Relaxed surfaces of Cu12AsSe5 (P1)

Miller indices refer to the conventional cell with roughly a = 7.0 Å, b = 6.9 Å, c = 14.2 Å, alpha = 85.0°, beta = 93.1°, gamma = 120.8°. A slab's termination, or an adsorbate's site, needn't be the most stable one. Unless it was free, the lattice is the bulk crystal's, which may come from another functional.

A (001) slab (2 As, 24 Cu and 10 Se atoms), relaxed in RPBE with the first 14 atoms held:
36
Lattice="7.061 0 0 3.5434 6.1332 0 0 0 26.7421" pbc="T T F"
Cu 3.436 4.561 10.556
Cu 0.906 0.882 10.773
Cu 7.948 4.891 11.121
As 5.64 0.805 11.573
As 2.021 2.81 11.737
Se 5.609 5.017 11.706
Cu 4.46 2.863 12.225
Cu 2.596 2.802 14.157
Se 5.008 2.913 14.777
Se 1.383 0.751 14.971
Se 8.454 4.827 15.13
Cu 6.103 0.898 15.606
Cu 6.081 4.899 15.907
Cu 3.512 1.353 16.133
Se 3.098 5.231 7.215
Se 6.534 3.169 7.616
Cu 7.816 5.145 7.551
Se 3.067 1.116 7.706
Cu 0.707 1.071 8.019
Cu 4.127 3.345 8.254
Cu 5.728 0.172 9.246
Cu 8.658 3.208 9.24
Cu 5.876 5.325 9.268
Cu 6.114 2.704 10.008
Cu 3.578 1.516 10.122
Cu 3.442 4.141 16.53
Cu 7.979 2.974 16.73
Cu 1.179 0.377 17.398
Cu 8.267 5.663 17.369
Cu 5.402 2.486 17.53
Cu 2.912 2.3 18.49
Cu 6.373 4.588 18.667
Se 4.003 4.529 18.882
Cu 6.303 0.516 19.094
Se 7.591 2.494 19.101
Se 3.979 0.41 19.505

A (001) slab (2 As, 24 Cu and 10 Se atoms), relaxed in RPBE with the first 18 atoms held:
36
Lattice="7.061 0 0 3.5434 6.1332 0 0 0 26.7421" pbc="T T F"
Se 3.098 5.231 5.965
Cu 7.816 5.145 6.301
Se 6.534 3.169 6.366
Se 3.067 1.116 6.456
Cu 0.707 1.071 6.769
Cu 4.127 3.345 7.004
Cu 5.728 0.172 7.996
Cu 8.658 3.208 7.99
Cu 5.876 5.325 8.018
Cu 6.114 2.704 8.758
Cu 3.578 1.516 8.872
Cu 3.436 4.561 9.306
Cu 0.906 0.882 9.523
Cu 7.948 4.891 9.871
As 5.64 0.805 10.323
As 2.021 2.81 10.487
Se 5.609 5.017 10.456
Cu 4.46 2.863 10.975
Cu 2.664 2.713 12.783
Se 4.614 3.43 14.097
Se 1.031 1.419 14.192
Se 8.199 5.521 14.559
Cu 5.819 1.566 15.075
Cu 5.349 5.496 15.147
Cu 2.445 3.127 15.285
Cu 3.614 0.803 16.261
Cu 7.306 4.177 16.27
Cu 9.859 5.439 16.345
Cu 0.901 1.515 16.691
Cu 4.663 3.352 16.664
Cu 5.54 5.472 17.87
Cu 5.584 1.225 17.971
Cu 2.186 3.394 17.967
Se 6.728 3.296 18.362
Se 3.211 1.321 18.562
Se 3.291 5.399 18.692

A (001) slab (2 As, 24 Cu and 10 Se atoms), relaxed in RPBE with the first 18 atoms held:
36
Lattice="7.061 0 0 3.5434 6.1332 0 0 0 26.7421" pbc="T T F"
Se 3.979 0.41 5.987
Cu 6.303 0.516 6.399
Se 7.591 2.494 6.391
Se 4.003 4.529 6.61
Cu 6.373 4.588 6.825
Cu 2.912 2.3 7.003
Cu 5.402 2.486 7.962
Cu 1.179 0.377 8.094
Cu 8.267 5.663 8.123
Cu 7.979 2.974 8.762
Cu 3.442 4.141 8.962
Cu 3.512 1.353 9.359
Cu 6.081 4.899 9.585
Cu 6.103 0.898 9.887
Se 8.454 4.827 10.363
Se 1.383 0.751 10.521
Se 5.008 2.913 10.715
Cu 2.596 2.802 11.335
Cu 4.377 2.822 13.349
As 5.58 0.767 13.845
As 1.958 2.834 13.764
Se 5.585 4.951 13.86
Cu 7.908 4.905 14.628
Cu 0.835 0.886 14.693
Cu 3.388 4.502 15.037
Cu 3.538 1.395 15.361
Cu 6.106 2.771 15.401
Cu 5.805 0.304 16.226
Cu 8.661 3.001 16.256
Cu 5.698 5.329 16.289
Cu 4.176 3.201 17.218
Cu 0.749 0.998 17.625
Cu 7.849 5.058 17.714
Se 3.116 1.031 17.841
Se 6.58 3.072 17.868
Se 3.125 5.122 18.174

A (001) slab with H added as an adsorbate (2 As, 24 Cu, 1 H and 10 Se atoms), relaxed in RPBE with the first 18 atoms held:
37
Lattice="7.061 0 0 -3.5176 6.1332 0 0 0 26.7421" pbc="T T F"
Se 3.979 0.41 5.987
Cu 6.303 0.516 6.399
Se 0.53 2.494 6.391
Se 4.003 4.529 6.61
Cu -0.688 4.588 6.825
Cu 2.912 2.3 7.003
Cu 5.402 2.486 7.962
Cu 1.179 0.377 8.094
Cu 1.206 5.663 8.123
Cu 0.918 2.974 8.762
Cu 3.442 4.141 8.962
Cu 3.512 1.353 9.359
Cu -0.98 4.899 9.585
Cu 6.103 0.898 9.887
Se 1.393 4.827 10.363
Se 1.383 0.751 10.521
Se 5.008 2.913 10.715
Cu 2.596 2.802 11.335
Cu 4.412 2.771 13.348
As 1.979 2.78 13.71
Se -1.408 4.934 13.927
As 5.654 0.728 14.008
Cu 0.902 4.836 14.802
Cu 0.909 0.853 14.875
Cu 3.415 4.584 14.91
Cu 3.523 1.171 15.223
Cu -0.745 2.81 15.266
Cu 1.903 2.956 16.148
Cu 5.774 0.329 16.399
Cu -1.336 5.156 16.396
Cu 4.41 2.686 17.061
Se 2.499 1.251 17.673
Cu 0.138 2.021 17.717
Cu 0.899 4.659 17.725
Se -1.219 3.871 18.487
H 3.615 5.133 18.792
Se 2.486 6.109 18.822

A (001) slab with H added as an adsorbate (2 As, 24 Cu, 1 H and 10 Se atoms), relaxed in RPBE with the first 18 atoms held:
37
Lattice="7.061 0 0 -3.5176 6.1332 0 0 0 26.7421" pbc="T T F"
Se 3.098 5.231 5.965
Cu 0.755 5.145 6.301
Se -0.527 3.169 6.366
Se 3.067 1.116 6.456
Cu 0.707 1.071 6.769
Cu 4.127 3.345 7.004
Cu 5.728 0.172 7.996
Cu 1.597 3.208 7.99
Cu -1.185 5.325 8.018
Cu -0.947 2.704 8.758
Cu 3.578 1.516 8.872
Cu 3.436 4.561 9.306
Cu 0.906 0.882 9.523
Cu 0.887 4.891 9.871
As 5.64 0.805 10.323
As 2.021 2.81 10.487
Se -1.452 5.017 10.456
Cu 4.46 2.863 10.975
Cu 2.676 2.51 12.764
Se 4.644 3.24 14.03
Se 1.152 1.141 14.133
Se 1.14 5.229 14.645
Cu 5.968 1.475 15.065
Cu -1.468 5.229 15.143
Cu 2.431 2.96 15.263
Cu 0.151 3.569 16.247
Cu 3.865 0.583 16.341
Cu 2.757 5.318 16.383
Cu 1.233 1.068 16.603
Cu 4.552 3.286 16.595
Cu -0.915 1.725 17.709
Cu 2.101 3.339 17.937
Cu -1.013 5.123 17.906
Se 3.81 1.728 18.403
Se -3.25 5.853 18.426
Se 0.501 4.169 19.528
H -0.233 2.896 19.796

A (001) slab with CO added as an adsorbate (2 As, 1 C, 24 Cu, 1 O and 10 Se atoms), relaxed in RPBE with the first 18 atoms held:
38
Lattice="7.061 0 0 -3.5176 6.1332 0 0 0 26.7421" pbc="T T F"
Se 3.098 5.231 5.965
Cu 0.755 5.145 6.301
Se -0.527 3.169 6.366
Se 3.067 1.116 6.456
Cu 0.707 1.071 6.769
Cu 4.127 3.345 7.004
Cu 5.728 0.172 7.996
Cu 1.597 3.208 7.99
Cu -1.185 5.325 8.018
Cu -0.947 2.704 8.758
Cu 3.578 1.516 8.872
Cu 3.436 4.561 9.306
Cu 0.906 0.882 9.523
Cu 0.887 4.891 9.871
As 5.64 0.805 10.323
As 2.021 2.81 10.487
Se -1.452 5.017 10.456
Cu 4.46 2.863 10.975
Cu 2.75 2.852 12.995
Se 5.135 2.907 13.487
Se 1.542 4.851 13.884
Se 1.524 0.934 14.011
Cu 6.214 0.847 14.321
Cu -0.873 4.907 14.375
Cu 3.655 4.689 15.336
Cu 4.243 2.006 15.525
Cu 0.951 2.878 15.533
Cu 1.098 5.488 16.193
Cu 2.145 0.535 16.348
Cu -1.313 3.832 16.668
Cu -0.565 1.208 16.943
Cu 2.849 3.212 17.332
Se 4.146 1.137 17.84
Se -3.015 5.276 17.825
Se 0.57 3.082 18.081
Cu -0.599 5.226 18.704
C -0.675 5.412 20.544
O -0.712 5.514 21.688

A (001) slab (2 As, 24 Cu and 10 Se atoms), relaxed in RPBE with the first 18 atoms held:
36
Lattice="7.061 0 0 -3.5176 6.1332 0 0 0 26.7421" pbc="T T F"
Se 3.979 0.41 5.987
Cu 6.303 0.516 6.399
Se 0.53 2.494 6.391
Se 4.003 4.529 6.61
Cu -0.688 4.588 6.825
Cu 2.912 2.3 7.003
Cu 5.402 2.486 7.962
Cu 1.179 0.377 8.094
Cu 1.206 5.663 8.123
Cu 0.918 2.974 8.762
Cu 3.442 4.141 8.962
Cu 3.512 1.353 9.359
Cu -0.98 4.899 9.585
Cu 6.103 0.898 9.887
Se 1.393 4.827 10.363
Se 1.383 0.751 10.521
Se 5.008 2.913 10.715
Cu 2.596 2.802 11.335
Cu 4.398 2.821 13.341
As 5.601 0.764 13.845
As 1.979 2.835 13.766
Se -1.45 4.954 13.863
Cu 0.869 4.904 14.638
Cu 0.857 0.888 14.691
Cu 3.412 4.501 15.031
Cu 3.566 1.392 15.361
Cu -0.934 2.773 15.396
Cu 5.836 0.305 16.226
Cu 1.625 2.996 16.258
Cu -1.348 5.334 16.292
Cu 4.196 3.206 17.218
Cu 0.771 0.997 17.636
Cu 0.808 5.061 17.703
Se 3.137 1.036 17.846
Se -0.46 3.074 17.864
Se 3.143 5.124 18.182
